Relaxed structures from a DFT study of the reaction SiHCl3(g) → SiHCl2* + Cl* (dissociative adsorption) at the two atoms of one dimer (bare Si and bare Si) on otherwise H-covered Si(001)-2×1, with one Ga atom in the nearest like top site that isn't bonded to the site

They can include metastable forms and reference structures, such as a clean host or a free molecule. Learned potentials proposed many of the starting structures, and made any amorphous part.

A slab (Cl3GaH46Si112), relaxed in r2SCAN+rVV10 with the first 64 atoms held:
162
Lattice="15.3748 0 0 0 15.3748 0 0 0 27.5" pbc="T T F"
H 1.922 0.789 6
H 5.766 0.789 6
H 9.609 0.789 6
H 13.453 0.789 6
H 1.922 3.055 6
H 5.766 3.055 6
H 9.609 3.055 6
H 13.453 3.055 6
H 1.922 4.633 6
H 5.766 4.633 6
H 9.609 4.633 6
H 13.453 4.633 6
H 1.922 6.899 6
H 5.766 6.899 6
H 9.609 6.899 6
H 13.453 6.899 6
H 1.922 8.476 6
H 5.766 8.476 6
H 9.609 8.476 6
H 13.453 8.476 6
H 1.922 10.742 6
H 5.766 10.742 6
H 9.609 10.742 6
H 13.453 10.742 6
H 1.922 12.32 6
H 5.766 12.32 6
H 9.609 12.32 6
H 13.453 12.32 6
H 1.922 14.586 6
H 5.766 14.586 6
H 9.609 14.586 6
H 13.453 14.586 6
Si 1.922 1.922 6.968
Si 5.766 1.922 6.968
Si 9.609 1.922 6.968
Si 13.453 1.922 6.968
Si 1.922 5.766 6.968
Si 5.766 5.766 6.968
Si 9.609 5.766 6.968
Si 13.453 5.766 6.968
Si 1.922 9.609 6.968
Si 5.766 9.609 6.968
Si 9.609 9.609 6.968
Si 13.453 9.609 6.968
Si 1.922 13.453 6.968
Si 5.766 13.453 6.968
Si 9.609 13.453 6.968
Si 13.453 13.453 6.968
Si 0 1.922 8.327
Si 3.844 1.922 8.327
Si 7.687 1.922 8.327
Si 11.531 1.922 8.327
Si 0 5.766 8.327
Si 3.844 5.766 8.327
Si 7.687 5.766 8.327
Si 11.531 5.766 8.327
Si 0 9.609 8.327
Si 3.844 9.609 8.327
Si 7.687 9.609 8.327
Si 11.531 9.609 8.327
Si 0 13.453 8.327
Si 3.844 13.453 8.327
Si 7.687 13.453 8.327
Si 11.531 13.453 8.327
Si 7.657 0.001 9.686
Si 11.561 0.001 9.685
Si 3.886 3.845 9.69
Si 7.657 3.844 9.688
Si 11.562 3.841 9.686
Si 15.344 3.844 9.684
Si 3.874 7.69 9.68
Si 7.652 7.686 9.689
Si 11.551 7.686 9.69
Si 15.342 7.689 9.682
Si 3.881 11.53 9.686
Si 7.654 11.532 9.681
Si 11.575 11.534 9.674
Si 15.348 11.531 9.683
Si 3.87 15.372 9.677
Si 15.34 15.373 9.682
Si 9.621 11.544 10.933
Si 9.611 0.011 10.969
Si 1.925 3.844 10.957
Si 9.611 3.834 10.966
Si 1.921 7.689 10.956
Si 9.601 7.679 10.982
Si 1.926 11.53 10.959
Si 1.919 15.372 10.955
Si 13.454 3.839 11.125
Si 5.775 3.851 11.142
Si 5.755 7.695 11.122
Si 13.45 7.691 11.118
Si 5.769 11.526 11.131
Si 13.458 11.535 11.121
Si 5.755 15.367 11.109
Si 13.453 15.371 11.122
Si 1.917 1.919 12.269
Si 9.599 1.924 12.306
Si 9.569 5.748 12.31
Si 1.92 5.767 12.272
Si 1.925 9.608 12.276
Si 9.584 9.631 12.261
Si 1.922 13.453 12.274
Si 9.61 13.452 12.266
Si 5.756 1.901 12.51
Si 13.453 1.913 12.525
Si 5.769 5.789 12.535
Si 13.462 5.773 12.516
Si 5.777 9.607 12.54
Si 13.462 9.611 12.518
Si 5.763 13.453 12.521
Si 13.453 13.452 12.529
Si 0.108 1.918 13.764
Si 3.733 1.914 13.754
Si 7.75 1.854 13.778
Si 11.437 1.926 13.784
Si 11.453 5.708 13.783
Si 0.11 5.766 13.767
Si 3.734 5.772 13.763
Si 7.758 5.889 13.827
Si 0.111 9.61 13.769
Si 3.738 9.608 13.77
Si 7.809 9.586 13.788
Si 11.431 9.659 13.755
Si 7.795 13.437 13.755
Si 0.109 13.453 13.767
Si 3.735 13.452 13.767
Si 11.418 13.451 13.764
Si 10.473 7.685 14.533
Ga 8.474 3.86 14.813
Si 0.718 -0.001 14.987
Si 3.125 0 14.985
Si 0.719 3.841 14.982
Si 3.129 3.84 14.967
Si 0.712 7.687 14.989
Si 3.119 7.688 14.988
Si 0.719 11.532 14.988
Si 3.127 11.53 14.987
Si 8.374 11.526 14.981
Si 10.778 11.548 14.999
Si 8.404 15.336 14.984
Si 10.812 15.371 14.988
Si 10.904 3.823 15.066
Si 8.269 7.743 15.196
H 0.181 0 16.381
H 3.663 0.006 16.378
H 0.192 3.842 16.379
H 3.665 3.831 16.361
H 11.525 3.846 16.422
H 0.174 7.686 16.382
H 3.65 7.684 16.385
H 0.182 11.53 16.382
H 3.66 11.532 16.382
H 7.847 11.545 16.379
H 11.331 11.527 16.385
H 7.871 15.328 16.38
H 11.341 15.355 16.385
H 5.855 5.933 16.614
Cl 7.453 3.659 17.388
Si 6.338 5.34 17.865
Cl 7.509 6.61 18.912
Cl 4.799 4.734 19.033

A slab (Cl3GaH46Si112), relaxed in r2SCAN+rVV10 with the first 64 atoms held:
162
Lattice="15.3748 0 0 0 15.3748 0 0 0 27.5" pbc="T T F"
H 1.922 0.789 6
H 5.766 0.789 6
H 9.609 0.789 6
H 13.453 0.789 6
H 1.922 3.055 6
H 5.766 3.055 6
H 9.609 3.055 6
H 13.453 3.055 6
H 1.922 4.633 6
H 5.766 4.633 6
H 9.609 4.633 6
H 13.453 4.633 6
H 1.922 6.899 6
H 5.766 6.899 6
H 9.609 6.899 6
H 13.453 6.899 6
H 1.922 8.476 6
H 5.766 8.476 6
H 9.609 8.476 6
H 13.453 8.476 6
H 1.922 10.742 6
H 5.766 10.742 6
H 9.609 10.742 6
H 13.453 10.742 6
H 1.922 12.32 6
H 5.766 12.32 6
H 9.609 12.32 6
H 13.453 12.32 6
H 1.922 14.586 6
H 5.766 14.586 6
H 9.609 14.586 6
H 13.453 14.586 6
Si 1.922 1.922 6.968
Si 5.766 1.922 6.968
Si 9.609 1.922 6.968
Si 13.453 1.922 6.968
Si 1.922 5.766 6.968
Si 5.766 5.766 6.968
Si 9.609 5.766 6.968
Si 13.453 5.766 6.968
Si 1.922 9.609 6.968
Si 5.766 9.609 6.968
Si 9.609 9.609 6.968
Si 13.453 9.609 6.968
Si 1.922 13.453 6.968
Si 5.766 13.453 6.968
Si 9.609 13.453 6.968
Si 13.453 13.453 6.968
Si 0 1.922 8.327
Si 3.844 1.922 8.327
Si 7.687 1.922 8.327
Si 11.531 1.922 8.327
Si 0 5.766 8.327
Si 3.844 5.766 8.327
Si 7.687 5.766 8.327
Si 11.531 5.766 8.327
Si 0 9.609 8.327
Si 3.844 9.609 8.327
Si 7.687 9.609 8.327
Si 11.531 9.609 8.327
Si 0 13.453 8.327
Si 3.844 13.453 8.327
Si 7.687 13.453 8.327
Si 11.531 13.453 8.327
Si 7.657 0.001 9.686
Si 11.563 0 9.684
Si 15.342 -0.002 9.683
Si 3.885 3.846 9.69
Si 7.657 3.844 9.688
Si 11.563 3.842 9.687
Si 15.344 3.844 9.684
Si 3.873 7.69 9.68
Si 7.651 7.686 9.69
Si 11.552 7.686 9.69
Si 15.342 7.688 9.682
Si 3.88 11.53 9.685
Si 7.653 11.532 9.68
Si 11.574 11.534 9.674
Si 15.347 11.531 9.683
Si 3.869 15.371 9.676
Si 9.619 11.545 10.933
Si 1.92 -0.001 10.957
Si 9.613 0.008 10.965
Si 1.925 3.844 10.958
Si 9.612 3.836 10.967
Si 1.92 7.688 10.958
Si 9.601 7.678 10.981
Si 1.925 11.531 10.959
Si 13.454 3.839 11.126
Si 5.775 3.851 11.142
Si 5.754 7.694 11.123
Si 13.449 7.689 11.118
Si 5.768 11.526 11.131
Si 13.458 11.535 11.121
Si 5.754 15.366 11.108
Si 13.454 15.371 11.122
Si 1.92 1.921 12.272
Si 9.603 1.921 12.3
Si 9.566 5.75 12.315
Si 1.92 5.767 12.273
Si 1.924 9.609 12.275
Si 9.582 9.631 12.26
Si 1.922 13.453 12.274
Si 9.609 13.452 12.266
Si 5.752 1.901 12.508
Si 13.456 1.913 12.526
Si 5.766 5.789 12.537
Si 13.462 5.772 12.519
Si 5.773 9.607 12.539
Si 13.462 9.61 12.518
Si 5.762 13.453 12.521
Si 13.453 13.451 12.528
Si 7.751 1.848 13.764
Si 0.11 1.92 13.766
Si 3.733 1.919 13.762
Si 11.438 1.921 13.782
Si 11.453 5.707 13.788
Si 0.111 5.765 13.769
Si 3.732 5.772 13.766
Si 7.752 5.886 13.833
Si 0.111 9.61 13.77
Si 3.735 9.608 13.771
Si 7.806 9.59 13.787
Si 11.43 9.657 13.753
Si 7.794 13.438 13.755
Si 0.109 13.453 13.767
Si 3.735 13.452 13.767
Si 11.418 13.45 13.764
Si 10.468 7.685 14.529
Ga 8.468 3.849 14.801
Si 0.718 0 14.987
Si 3.125 0 14.986
Si 0.721 3.841 14.985
Si 3.131 3.844 14.981
Si 0.713 7.688 14.99
Si 3.121 7.688 14.992
Si 0.718 11.533 14.988
Si 3.127 11.531 14.987
Si 8.372 11.528 14.98
Si 10.776 11.546 14.997
Si 8.404 15.337 14.982
Si 10.811 15.369 14.988
Si 10.898 3.816 15.062
Si 8.263 7.748 15.198
H 0.181 -0.001 16.381
H 3.662 0.002 16.379
H 0.188 3.842 16.38
H 3.664 3.843 16.377
H 11.509 3.836 16.425
H 0.171 7.688 16.381
H 3.655 7.686 16.387
H 0.181 11.531 16.382
H 3.659 11.534 16.382
H 7.847 11.544 16.378
H 11.331 11.523 16.383
H 7.868 15.335 16.376
H 11.341 15.354 16.384
Cl 7.322 3.565 17.28
H 9.161 5.766 17.499
Si 8.141 5.141 18.345
Cl 6.655 6.426 18.805
Cl 8.968 4.38 20.029

A slab (Cl3GaH46Si112), relaxed in r2SCAN+rVV10 with the first 64 atoms held:
162
Lattice="15.3748 0 0 0 15.3748 0 0 0 27.5" pbc="T T F"
H 1.922 0.789 6
H 5.766 0.789 6
H 9.609 0.789 6
H 13.453 0.789 6
H 1.922 3.055 6
H 5.766 3.055 6
H 9.609 3.055 6
H 13.453 3.055 6
H 1.922 4.633 6
H 5.766 4.633 6
H 9.609 4.633 6
H 13.453 4.633 6
H 1.922 6.899 6
H 5.766 6.899 6
H 9.609 6.899 6
H 13.453 6.899 6
H 1.922 8.476 6
H 5.766 8.476 6
H 9.609 8.476 6
H 13.453 8.476 6
H 1.922 10.742 6
H 5.766 10.742 6
H 9.609 10.742 6
H 13.453 10.742 6
H 1.922 12.32 6
H 5.766 12.32 6
H 9.609 12.32 6
H 13.453 12.32 6
H 1.922 14.586 6
H 5.766 14.586 6
H 9.609 14.586 6
H 13.453 14.586 6
Si 1.922 1.922 6.968
Si 5.766 1.922 6.968
Si 9.609 1.922 6.968
Si 13.453 1.922 6.968
Si 1.922 5.766 6.968
Si 5.766 5.766 6.968
Si 9.609 5.766 6.968
Si 13.453 5.766 6.968
Si 1.922 9.609 6.968
Si 5.766 9.609 6.968
Si 9.609 9.609 6.968
Si 13.453 9.609 6.968
Si 1.922 13.453 6.968
Si 5.766 13.453 6.968
Si 9.609 13.453 6.968
Si 13.453 13.453 6.968
Si 0 1.922 8.327
Si 3.844 1.922 8.327
Si 7.687 1.922 8.327
Si 11.531 1.922 8.327
Si 0 5.766 8.327
Si 3.844 5.766 8.327
Si 7.687 5.766 8.327
Si 11.531 5.766 8.327
Si 0 9.609 8.327
Si 3.844 9.609 8.327
Si 7.687 9.609 8.327
Si 11.531 9.609 8.327
Si 0 13.453 8.327
Si 3.844 13.453 8.327
Si 7.687 13.453 8.327
Si 11.531 13.453 8.327
Si 7.657 0.001 9.686
Si 11.564 0 9.683
Si 15.341 -0.001 9.683
Si 3.885 3.846 9.69
Si 7.657 3.845 9.688
Si 11.563 3.842 9.687
Si 15.344 3.844 9.685
Si 3.873 7.69 9.68
Si 7.652 7.686 9.69
Si 11.55 7.685 9.692
Si 15.341 7.688 9.683
Si 3.88 11.53 9.685
Si 7.653 11.532 9.68
Si 11.575 11.534 9.673
Si 15.347 11.531 9.683
Si 3.869 15.371 9.675
Si 9.621 11.545 10.931
Si 1.92 -0.001 10.956
Si 9.615 0.007 10.964
Si 1.925 3.844 10.958
Si 9.612 3.835 10.966
Si 1.92 7.689 10.958
Si 9.6 7.675 10.985
Si 1.926 11.531 10.959
Si 13.454 3.839 11.127
Si 5.775 3.851 11.141
Si 5.754 7.695 11.123
Si 13.448 7.689 11.12
Si 5.768 11.527 11.13
Si 13.458 11.535 11.121
Si 5.754 15.366 11.107
Si 13.453 15.372 11.123
Si 1.92 1.921 12.272
Si 9.607 1.92 12.296
Si 9.565 5.745 12.32
Si 1.918 5.767 12.274
Si 1.924 9.609 12.276
Si 9.584 9.632 12.258
Si 1.922 13.453 12.274
Si 9.61 13.452 12.265
Si 5.753 1.901 12.505
Si 13.455 1.914 12.528
Si 5.766 5.79 12.537
Si 13.459 5.771 12.521
Si 5.773 9.608 12.539
Si 13.462 9.611 12.519
Si 5.762 13.454 12.52
Si 13.453 13.452 12.529
Si 0.11 1.919 13.766
Si 3.735 1.916 13.76
Si 7.755 1.851 13.754
Si 11.437 1.925 13.785
Si 11.451 5.704 13.794
Si 0.109 5.765 13.77
Si 3.731 5.773 13.765
Si 7.749 5.887 13.838
Si 0.111 9.611 13.77
Si 3.736 9.609 13.771
Si 7.808 9.594 13.782
Si 11.43 9.659 13.755
Si 7.794 13.44 13.754
Si 0.11 13.453 13.768
Si 3.735 13.453 13.767
Si 11.418 13.451 13.764
Si 10.471 7.685 14.534
Ga 8.466 3.848 14.804
Si 0.718 0 14.988
Si 3.126 0 14.986
Si 0.72 3.841 14.985
Si 3.129 3.842 14.974
Si 0.711 7.688 14.99
Si 3.118 7.689 14.99
Si 0.718 11.533 14.989
Si 3.127 11.532 14.988
Si 8.373 11.53 14.98
Si 10.777 11.548 14.999
Si 8.403 15.342 14.978
Si 10.811 15.37 14.987
Si 10.897 3.816 15.076
Si 8.267 7.754 15.189
H 0.182 0 16.382
H 3.664 0.004 16.38
H 0.192 3.841 16.382
H 3.663 3.838 16.37
H 11.517 3.834 16.432
H 0.172 7.688 16.383
H 3.651 7.685 16.387
H 0.181 11.532 16.382
H 3.66 11.534 16.383
H 7.845 11.544 16.377
H 11.331 11.526 16.384
H 7.865 15.345 16.371
H 11.338 15.354 16.384
H 5.919 5.954 16.629
Cl 7.08 3.382 17.224
Si 6.366 5.228 17.821
Cl 7.864 6.196 18.769
Cl 4.825 4.916 19.096
